Relaxed structures: Pm-3m ScPt3(111) on Pm-3m NbIr3(111)

1 cell of ScPt3(111) on 1 of NbIr3(111), with [01-1] along [10-1]; the film is strained by −2.2% and −2.2% in the plane and +1.8% along its normal. The learned potential PET-MAD placed the film on the substrate, for up to three pairs of terminations. DFT then relaxed up to 6 Å on each side of the interface, with the rest of the substrate held and the rest of the film rigid, and the same atoms of each slab alone.

The interface (18 Ir, 6 Nb, 18 Pt and 6 Sc atoms), relaxed in r2SCAN+rVV10:
48
Lattice="5.4981 0 0 -2.7491 4.7615 0 0 0 38.4" pbc="T T F"
Ir 0.002 1.622 6.679
Nb 2.752 1.585 6.66
Ir -1.345 3.947 6.68
Ir 1.343 3.946 6.678
Nb -0.004 3.176 8.804
Ir 1.377 0.796 8.853
Ir 4.12 0.794 8.851
Ir 2.748 3.171 8.852
Nb 0 0 11.106
Ir 2.749 0 11.106
Ir -1.375 2.381 11.106
Ir 1.375 2.381 11.106
Ir 0.002 1.583 13.349
Nb 2.75 1.586 13.328
Ir -1.372 3.966 13.348
Ir 1.379 3.967 13.349
Ir 1.371 0.787 15.594
Ir 4.129 0.79 15.595
Nb 0.002 3.172 15.614
Ir 2.752 3.179 15.594
Ir -1.362 2.386 17.8
Ir 1.368 2.384 17.8
Ir 0 4.746 17.8
Nb -2.747 4.759 17.83
Pt 0.001 1.579 20.086
Sc 2.752 1.584 20.145
Pt -1.38 3.97 20.086
Pt 1.381 3.969 20.086
Pt 1.375 0.789 22.424
Pt 4.128 0.789 22.426
Pt 2.752 3.173 22.424
Sc 0.003 3.171 22.466
Pt -1.369 2.375 24.755
Pt 1.381 2.375 24.755
Sc -2.743 4.756 24.755
Pt 0.006 4.756 24.755
Pt 0.006 1.582 27.091
Sc 2.755 1.582 27.091
Pt -1.369 3.962 27.091
Pt 1.381 3.962 27.091
Pt 1.376 0.788 29.396
Pt 4.128 0.788 29.396
Sc 0.004 3.17 29.439
Pt 2.752 3.172 29.395
Pt -1.353 2.386 31.714
Pt 1.358 2.387 31.713
Pt 0.001 4.736 31.715
Sc 2.751 4.756 31.771

The strained slab of Pm-3m ScPt3(111) alone (18 Pt and 6 Sc atoms), relaxed in r2SCAN+rVV10:
24
Lattice="5.4981 0 0 -2.7491 4.7615 0 0 0 25.6" pbc="T T F"
Sc 2.724 1.596 6.919
Pt -0.025 1.61 7.016
Pt -1.376 3.962 7.021
Pt 1.337 3.969 7.016
Pt 1.365 0.799 9.325
Pt 4.112 0.794 9.323
Sc -0.012 3.175 9.268
Pt 2.734 3.17 9.325
Pt 1.375 2.374 11.634
Pt 4.124 2.374 11.634
Pt 0 4.755 11.634
Sc 2.749 4.755 11.634
Pt 0 1.581 13.969
Sc 2.749 1.581 13.969
Pt -1.374 3.961 13.969
Pt 1.375 3.961 13.969
Pt 1.37 0.787 16.275
Pt 4.123 0.787 16.275
Sc -0.002 3.169 16.318
Pt 2.746 3.171 16.274
Pt -1.359 2.385 18.593
Pt 1.352 2.386 18.592
Pt -0.005 4.735 18.593
Sc 2.745 4.755 18.649
